Relaxed structures from a DFT study of Ta on Al's site at the top of the slip by 1/6[11-2] on (111) in Al (Fm-3m)

They can include metastable forms and reference structures, such as a clean host or a free molecule. Learned potentials proposed many of the starting structures, and made any amorphous part.

A guest at one site (Al119Ta), relaxed in r2SCAN with the slip held:
120
Lattice="8.4746 -4.8928 0 0 9.7857 0 -0.5367 1.3211 23.1766" pbc="T T T"
Al 5.65 -1.631 1.098
Al 1.414 0.816 1.101
Al 4.236 0.818 1.103
Al 7.063 0.815 1.098
Al 0 3.261 1.093
Al 2.826 3.26 1.1
Al 5.65 3.263 1.093
Al 1.414 5.708 1.1
Al 4.236 5.708 1.098
Al 7.061 5.708 1.1
Al -0.001 8.155 1.099
Al 2.824 8.154 1.096
Al 4.234 -0.816 3.407
Al 7.059 -0.814 3.405
Al 0.004 1.634 3.407
Al 2.824 1.631 3.431
Al 5.646 1.635 3.408
Al 1.412 4.073 3.407
Al 4.237 4.074 3.406
Al 7.066 4.08 3.404
Al 0 6.525 3.397
Al 2.825 6.52 3.406
Al 5.649 6.523 3.397
Al 1.417 8.97 3.405
Al 7.055 -2.441 5.705
Al 2.824 0.002 5.746
Al 5.64 0.007 5.712
Al 1.415 2.447 5.748
Al 7.068 2.452 5.707
Al -0.008 4.896 5.707
Al 2.826 4.88 5.71
Al 5.657 4.894 5.705
Al 1.414 7.33 5.704
Al 4.236 7.329 5.707
Al 0.008 9.791 5.707
Al 4.238 2.448 5.751
Al 5.622 -1.615 8.021
Al 7.039 0.84 8.015
Al -0.043 3.294 8.001
Al 5.69 3.286 8.007
Al 1.413 5.675 8.019
Al 4.245 5.674 8.015
Al 7.085 5.73 8.008
Al 2.83 8.102 8.001
Al 0.029 8.164 8.009
Al 1.425 0.823 8.066
Al 4.213 0.828 8.079
Al 2.824 3.235 8.08
Al 4.223 -0.813 10.347
Al 7.064 -0.809 10.334
Al 5.647 1.634 10.331
Al -0.005 1.659 10.315
Al 1.408 4.064 10.347
Al 4.239 4.073 10.331
Al 7.062 4.077 10.315
Al 0.003 6.529 10.329
Al 2.831 6.523 10.334
Al 5.656 6.524 10.331
Al 1.435 8.951 10.317
Ta 2.81 1.622 10.446
Al 5.108 -1.958 12.723
Al 7.895 -1.934 12.743
Al 0.942 0.541 12.665
Al 6.534 0.507 12.738
Al 5.074 2.929 12.695
Al 7.941 2.975 12.7
Al 0.859 5.405 12.721
Al 3.708 5.407 12.739
Al 6.547 5.389 12.701
Al 2.273 7.807 12.745
Al 3.733 0.46 12.76
Al 2.266 3.004 12.76
Al 7.943 -3.576 15.027
Al 6.523 -1.129 15.049
Al 2.286 1.319 15.048
Al 5.116 1.322 15.029
Al 7.937 1.331 15.036
Al 0.864 3.769 15.049
Al 3.704 3.769 15.03
Al 6.535 3.772 15.024
Al 2.284 6.215 15.05
Al 5.119 6.209 15.037
Al 0.876 8.667 15.03
Al 3.695 -1.137 15.051
Al 6.528 -2.758 17.348
Al 2.284 -0.315 17.344
Al 0.87 2.135 17.343
Al 3.702 2.136 17.337
Al 6.528 2.142 17.349
Al 5.119 4.582 17.35
Al 7.936 4.581 17.345
Al 0.876 7.032 17.349
Al 5.11 -0.308 17.352
Al 7.935 -0.3 17.352
Al 2.289 4.581 17.352
Al 3.705 7.021 17.352
Al 5.113 -1.938 19.658
Al 7.936 -1.941 19.661
Al 0.875 0.505 19.661
Al 3.698 0.507 19.656
Al 6.526 0.509 19.661
Al 2.289 2.949 19.654
Al 5.111 2.95 19.662
Al 7.938 2.952 19.656
Al 0.879 5.399 19.662
Al 3.703 5.398 19.662
Al 6.525 5.398 19.659
Al 2.288 7.843 19.66
Al 7.937 -3.572 21.969
Al 3.702 -1.126 21.965
Al 6.525 -1.126 21.966
Al 2.288 1.322 21.968
Al 5.113 1.322 21.968
Al 7.938 1.322 21.966
Al 0.878 3.768 21.964
Al 3.7 3.767 21.965
Al 6.526 3.767 21.963
Al 2.288 6.213 21.968
Al 5.113 6.213 21.967
Al 0.875 8.659 21.966

A guest at one site (Al119Ta), relaxed in r2SCAN with the slip held:
120
Lattice="8.4746 -4.8928 0 0 9.7857 0 -0.5367 1.3211 23.1766" pbc="T T T"
Al 5.646 -1.629 1.098
Al 1.413 0.816 1.12
Al 4.235 0.82 1.101
Al 7.062 0.816 1.092
Al 0 3.258 1.099
Al 2.826 3.258 1.098
Al 5.654 3.264 1.097
Al 1.411 5.704 1.099
Al 4.236 5.707 1.092
Al 7.066 5.71 1.099
Al 0.004 8.155 1.098
Al 2.821 8.155 1.099
Al 4.227 -0.809 3.399
Al 7.051 -0.812 3.398
Al -0.002 1.634 3.43
Al 2.829 1.634 3.43
Al 5.658 1.639 3.398
Al 1.412 4.066 3.397
Al 4.249 4.08 3.396
Al 7.072 4.084 3.396
Al 0.002 6.512 3.398
Al 2.822 6.51 3.399
Al 5.642 6.53 3.398
Al 1.412 8.968 3.428
Al 7.023 -2.425 5.702
Al 2.81 0.009 5.744
Al 5.626 0.02 5.709
Al 1.413 2.43 5.745
Al 4.28 2.472 5.699
Al 7.091 2.459 5.711
Al -0.005 4.862 5.71
Al 2.829 4.86 5.708
Al 5.675 4.912 5.71
Al 1.41 7.295 5.701
Al 4.208 7.349 5.71
Al 0.014 9.794 5.745
Al 5.65 -1.635 8.013
Al 4.23 0.819 8.02
Al 7.059 0.817 8.02
Al 0.002 3.248 8.022
Al 2.824 3.253 8.02
Al 5.65 3.262 8.019
Al 1.409 5.711 8.013
Al 4.237 5.705 8.02
Al 7.074 5.706 8.027
Al 0.004 8.166 8.027
Al 2.813 8.163 8.021
Ta 1.421 0.82 8.064
Al 4.287 -0.841 10.344
Al 7.091 -0.819 10.332
Al 0.002 1.625 10.344
Al 2.833 1.635 10.329
Al 5.627 1.611 10.342
Al 1.416 4.134 10.345
Al 4.21 4.068 10.342
Al 5.671 6.5 10.339
Al -0.009 6.556 10.34
Al 2.835 6.551 10.332
Al 1.408 8.975 10.343
Al 7.002 4.041 10.362
Al 5.124 -1.952 12.727
Al 7.94 -1.942 12.723
Al 0.866 0.499 12.728
Al 3.701 0.501 12.695
Al 6.524 0.503 12.72
Al 7.937 2.948 12.744
Al 2.285 2.954 12.696
Al 5.126 2.958 12.73
Al 0.873 5.415 12.728
Al 3.696 5.399 12.72
Al 6.522 5.399 12.741
Al 2.287 7.848 12.724
Al 7.935 -3.573 15.041
Al 3.699 -1.123 15.038
Al 6.525 -1.119 15.042
Al 2.29 1.322 15.022
Al 5.113 1.324 15.041
Al 7.939 1.319 15.047
Al 0.878 3.767 15.038
Al 3.702 3.767 15.042
Al 2.292 6.209 15.041
Al 5.111 6.215 15.046
Al 0.874 8.657 15.042
Al 6.523 3.766 15.052
Al 2.287 -0.307 17.346
Al 5.114 -0.308 17.35
Al 0.878 2.134 17.343
Al 3.698 2.135 17.348
Al 6.525 2.136 17.349
Al 3.7 7.034 17.349
Al 6.524 -2.756 17.353
Al 7.943 -0.311 17.353
Al 2.29 4.583 17.35
Al 5.111 4.583 17.352
Al 7.937 4.582 17.355
Al 0.876 7.027 17.351
Al 5.113 -1.942 19.659
Al 7.94 -1.941 19.658
Al 0.876 0.506 19.662
Al 3.701 0.507 19.661
Al 6.525 0.506 19.66
Al 2.289 2.953 19.658
Al 5.113 2.952 19.657
Al 7.936 2.951 19.66
Al 0.876 5.398 19.662
Al 3.7 5.398 19.66
Al 6.524 5.398 19.663
Al 2.289 7.845 19.659
Al 7.94 -3.571 21.968
Al 3.701 -1.126 21.964
Al 6.525 -1.125 21.961
Al 2.286 1.322 21.97
Al 5.114 1.321 21.965
Al 7.939 1.321 21.966
Al 0.876 3.766 21.967
Al 3.701 3.769 21.961
Al 6.524 3.768 21.965
Al 2.288 6.215 21.966
Al 5.112 6.214 21.967
Al 0.875 8.659 21.963

A guest at one site (Al119Ta), relaxed in r2SCAN with the slip held:
120
Lattice="8.4746 -4.8928 0 0 9.7857 0 -0.5367 1.3211 23.1766" pbc="T T T"
Al 5.639 -1.623 1.091
Al 1.413 0.81 1.114
Al 4.227 0.822 1.091
Al 7.049 0.82 1.089
Al -0.005 3.267 1.115
Al 2.832 3.266 1.116
Al 5.66 3.271 1.091
Al 1.412 5.696 1.088
Al 4.25 5.712 1.089
Al 7.072 5.715 1.089
Al 0.002 8.141 1.09
Al 2.822 8.139 1.09
Al 4.208 -0.807 3.401
Al 7.024 -0.793 3.393
Al 0.01 1.637 3.418
Al 2.815 1.638 3.419
Al 5.627 1.652 3.4
Al 1.414 4.066 3.419
Al 4.278 4.102 3.392
Al 7.09 4.087 3.401
Al -0.006 6.494 3.4
Al 2.83 6.492 3.399
Al 5.672 6.544 3.4
Al 1.412 8.925 3.392
Al 7.079 -2.449 5.716
Al 2.815 0.015 5.714
Al 5.651 -0.002 5.715
Ta 1.414 2.447 5.7
Al 4.223 2.447 5.713
Al 7.062 2.446 5.717
Al 0.01 4.878 5.715
Al 2.819 4.88 5.712
Al 5.648 4.892 5.717
Al 1.411 7.341 5.716
Al 4.236 7.338 5.718
Al 0.006 9.801 5.717
Al 5.674 -1.659 8.029
Al 1.409 0.833 8.001
Al 4.278 0.792 8.036
Al 7.093 0.807 8.028
Al 5.626 3.242 8.033
Al 0.014 3.25 8.002
Al 2.812 3.254 8.003
Al 4.209 5.699 8.032
Al 7.022 5.684 8.037
Al 1.413 5.757 8.037
Al -0.011 8.191 8.03
Al 2.832 8.186 8.028
Al 4.249 -0.822 10.347
Al 7.075 -0.823 10.345
Al -0.007 1.626 10.313
Al 2.831 1.627 10.311
Al 1.414 4.084 10.315
Al 0 6.54 10.347
Al 1.413 8.985 10.348
Al 5.661 1.626 10.351
Al 4.221 4.067 10.36
Al 7.05 4.072 10.355
Al 2.826 6.537 10.352
Al 5.639 6.516 10.353
Al 5.115 -1.938 12.736
Al 7.936 -1.949 12.716
Al 0.868 0.506 12.718
Al 3.697 0.508 12.725
Al 6.527 0.508 12.731
Al 2.29 2.951 12.699
Al 5.118 2.954 12.74
Al 7.942 2.953 12.737
Al 0.877 5.396 12.725
Al 3.703 5.403 12.742
Al 6.52 5.395 12.737
Al 2.289 7.844 12.731
Al 7.937 -3.572 15.047
Al 3.7 -1.122 15.043
Al 6.526 -1.126 15.045
Al 2.286 1.324 15.037
Al 5.114 1.322 15.047
Al 7.942 1.319 15.047
Al 0.877 3.764 15.033
Al 3.696 3.765 15.044
Al 6.526 3.768 15.047
Al 2.289 6.215 15.047
Al 5.113 6.214 15.05
Al 0.876 8.661 15.045
Al 2.289 -0.309 17.348
Al 7.94 -0.31 17.348
Al 2.288 4.584 17.349
Al 5.112 4.582 17.349
Al 6.524 -2.757 17.354
Al 5.113 -0.311 17.35
Al 0.877 2.137 17.353
Al 3.701 2.136 17.352
Al 6.525 2.137 17.351
Al 7.937 4.583 17.351
Al 0.875 7.03 17.353
Al 3.7 7.029 17.352
Al 5.112 -1.941 19.659
Al 7.939 -1.941 19.662
Al 0.875 0.505 19.656
Al 3.701 0.505 19.656
Al 6.526 0.505 19.654
Al 2.287 2.954 19.663
Al 5.115 2.952 19.656
Al 7.939 2.952 19.658
Al 0.876 5.397 19.66
Al 3.7 5.4 19.654
Al 6.524 5.398 19.658
Al 2.288 7.846 19.658
Al 7.941 -3.572 21.964
Al 3.7 -1.126 21.959
Al 6.529 -1.124 21.965
Al 2.284 1.321 21.964
Al 5.108 1.323 21.964
Al 7.937 1.317 21.964
Al 0.876 3.768 21.983
Al 3.698 3.772 21.967
Al 6.526 3.768 21.959
Al 2.29 6.211 21.964
Al 5.117 6.216 21.964
Al 0.875 8.655 21.964

A guest at one site (Al119Ta), relaxed in r2SCAN with the slip held:
120
Lattice="8.4746 -4.8928 0 0 9.7857 0 -0.5367 1.3211 23.1766" pbc="T T T"
Al 5.621 -1.621 1.093
Al 8.435 -1.608 1.084
Al 1.423 0.822 1.114
Al 4.226 0.822 1.114
Al 7.04 0.836 1.092
Al 2.825 3.249 1.115
Al 5.69 3.286 1.085
Al 1.407 5.677 1.092
Al 4.243 5.676 1.092
Al 7.085 5.729 1.093
Al 2.824 8.108 1.084
Al 0.029 8.165 1.094
Al 4.229 -0.801 3.405
Al 7.061 -0.815 3.404
Al 0.015 1.63 3.405
Ta 2.825 1.631 3.406
Al 5.636 1.63 3.405
Al 1.421 4.064 3.405
Al 4.23 4.065 3.404
Al 7.063 4.078 3.405
Al 0.001 6.523 3.405
Al 2.825 6.523 3.405
Al 5.649 6.524 3.404
Al 1.419 8.984 3.406
Al 7.084 -2.468 5.72
Al 2.824 0.012 5.697
Al 5.689 -0.024 5.728
Al 1.423 2.439 5.697
Al 4.227 2.44 5.699
Al 7.04 2.426 5.722
Al 0.03 4.884 5.719
Al 2.825 4.94 5.728
Al 5.621 4.884 5.721
Al 1.406 7.371 5.721
Al 4.243 7.371 5.72
Al -0.039 9.762 5.729
Al 5.663 -1.635 8.032
Al 1.404 0.81 8.003
Al 4.243 0.81 8.002
Al 7.072 0.809 8.032
Al 0.01 3.256 8.031
Al 2.825 3.268 8.005
Al 5.64 3.256 8.033
Al 1.415 5.724 8.031
Al 4.236 5.721 8.033
Al 7.052 5.699 8.032
Al -0.013 8.152 8.035
Al 2.826 8.166 8.034
Al 4.239 -0.812 10.339
Al 7.066 -0.818 10.343
Al 0.005 1.627 10.341
Al 2.826 1.631 10.315
Al 5.644 1.627 10.343
Al 1.416 4.079 10.338
Al 4.23 4.076 10.344
Al 7.057 4.074 10.344
Al -0.001 6.528 10.349
Al 2.825 6.528 10.343
Al 5.652 6.519 10.349
Al 1.413 8.974 10.344
Al 5.111 -1.937 12.725
Al 7.935 -1.942 12.73
Al 0.873 0.504 12.735
Al 3.697 0.508 12.721
Al 6.529 0.508 12.73
Al 2.29 2.948 12.717
Al 5.113 2.952 12.73
Al 7.938 2.953 12.728
Al 0.88 5.396 12.729
Al 3.704 5.4 12.73
Al 6.526 5.398 12.732
Al 2.285 7.843 12.729
Al 7.936 -3.572 15.048
Al 3.7 -1.124 15.04
Al 6.525 -1.126 15.042
Al 2.289 1.321 15.046
Al 5.114 1.321 15.044
Al 7.939 1.321 15.042
Al 0.877 3.767 15.04
Al 3.7 3.768 15.041
Al 6.525 3.768 15.043
Al 2.288 6.214 15.045
Al 5.113 6.214 15.043
Al 0.874 8.66 15.045
Al 6.524 -2.757 17.35
Al 2.288 -0.311 17.346
Al 5.113 -0.31 17.347
Al 7.938 -0.31 17.344
Al 6.526 2.137 17.347
Al 5.113 4.584 17.344
Al 7.937 4.583 17.349
Al 0.877 7.029 17.349
Al 3.701 7.03 17.348
Al 0.877 2.137 17.352
Al 3.699 2.138 17.353
Al 2.289 4.582 17.351
Al 5.112 -1.942 19.652
Al 7.941 -1.94 19.659
Al 0.879 0.506 19.657
Al 3.698 0.506 19.658
Al 6.522 0.508 19.656
Al 2.288 2.952 19.678
Al 5.111 2.957 19.66
Al 7.938 2.953 19.652
Al 0.876 5.395 19.657
Al 3.702 5.395 19.657
Al 6.529 5.401 19.657
Al 2.288 7.841 19.657
Al 7.946 -3.566 21.956
Al 3.699 -1.14 21.957
Al 6.515 -1.117 21.958
Al 2.288 1.316 21.983
Al 5.104 1.327 21.956
Al 7.926 1.326 21.956
Al 0.871 3.772 21.984
Al 3.707 3.771 21.984
Al 6.535 3.776 21.958
Al 2.288 6.203 21.953
Al 5.125 6.217 21.957
Al 0.878 8.647 21.957

A guest at one site (Al119Ta), relaxed in r2SCAN with the slip held:
120
Lattice="8.4746 -4.8928 0 0 9.7857 0 -0.5367 1.3211 23.1766" pbc="T T T"
Al 5.65 -1.63 1.099
Ta 1.409 0.813 1.096
Al 4.223 0.816 1.099
Al 7.063 0.815 1.099
Al 2.819 3.249 1.098
Al 0.009 3.25 1.099
Al 5.65 3.262 1.1
Al 1.413 5.708 1.099
Al 4.237 5.709 1.098
Al 7.075 5.709 1.098
Al 0.007 8.166 1.099
Al 2.818 8.168 1.099
Al 4.276 -0.839 3.42
Al 7.091 -0.825 3.411
Al 0.011 1.626 3.388
Al 2.814 1.624 3.388
Al 5.627 1.61 3.412
Al 1.413 4.124 3.42
Al 4.208 4.068 3.41
Al 7.023 4.054 3.419
Al 5.672 6.504 3.412
Al -0.005 6.555 3.413
Al 2.83 6.555 3.412
Al 1.413 8.981 3.387
Al 7.072 -2.452 5.724
Al 2.83 -0.005 5.696
Al 5.66 -0.008 5.724
Al 4.227 2.44 5.725
Al 7.051 2.443 5.725
Al 1.412 2.452 5.698
Al 0.003 4.907 5.723
Al 2.822 4.906 5.724
Al 5.64 4.885 5.722
Al 4.249 7.335 5.724
Al 1.413 7.351 5.727
Al -0.007 9.781 5.696
Al 5.654 -1.633 8.027
Al 1.412 0.815 8.004
Al 4.233 0.814 8.023
Al 7.064 0.817 8.031
Al 0.002 3.261 8.024
Al 2.821 3.261 8.025
Al 5.645 3.259 8.026
Al 1.413 5.713 8.026
Al 4.238 5.708 8.031
Al 7.066 5.705 8.023
Al 0.001 8.158 8.026
Al 2.825 8.158 8.025
Al 4.236 -0.815 10.344
Al 7.062 -0.816 10.343
Al 0.003 1.63 10.338
Al 2.824 1.63 10.338
Al 5.65 1.631 10.338
Al 1.412 4.077 10.343
Al 4.237 4.076 10.341
Al 7.062 4.077 10.348
Al 0.001 6.524 10.342
Al 2.823 6.524 10.339
Al 5.651 6.524 10.343
Al 1.412 8.972 10.34
Al 5.113 -1.942 12.725
Al 7.939 -1.941 12.724
Al 0.875 0.505 12.731
Al 3.701 0.506 12.727
Al 6.526 0.507 12.724
Al 2.288 2.951 12.724
Al 5.115 2.952 12.722
Al 7.937 2.951 12.727
Al 0.875 5.398 12.728
Al 3.7 5.398 12.725
Al 6.523 5.399 12.731
Al 2.289 7.845 12.723
Al 7.939 -3.571 15.046
Al 3.7 -1.125 15.038
Al 6.525 -1.126 15.037
Al 2.287 1.322 15.046
Al 5.115 1.322 15.039
Al 7.939 1.32 15.041
Al 0.876 3.766 15.043
Al 3.701 3.768 15.035
Al 6.525 3.767 15.041
Al 2.289 6.214 15.04
Al 5.111 6.215 15.042
Al 0.875 8.659 15.04
Al 6.529 -2.755 17.349
Al 2.286 -0.309 17.348
Al 5.108 -0.307 17.347
Al 7.938 -0.313 17.348
Al 6.525 2.137 17.343
Al 2.288 4.58 17.347
Al 5.117 4.586 17.348
Al 7.942 4.583 17.348
Al 0.876 7.025 17.348
Al 3.699 7.029 17.343
Al 0.876 2.137 17.368
Al 3.698 2.14 17.35
Al 3.692 0.512 19.65
Al 6.513 0.51 19.65
Al 7.941 2.938 19.65
Al 0.875 5.387 19.647
Al 3.713 5.402 19.649
Al 6.534 5.404 19.649
Al 5.102 -1.932 19.651
Al 7.933 -1.935 19.678
Al 0.876 0.5 19.676
Al 2.294 2.956 19.678
Al 5.123 2.96 19.651
Al 2.286 7.83 19.65
Al 7.947 -3.566 21.98
Al 3.672 -1.115 21.96
Al 6.486 -1.102 21.951
Al 2.278 1.327 21.982
Al 5.091 1.341 21.961
Al 7.933 1.29 21.96
Al 0.876 3.756 21.983
Al 3.74 3.791 21.953
Al 6.554 3.776 21.961
Al 2.293 6.183 21.96
Al 5.135 6.235 21.96
Al 0.876 8.614 21.951
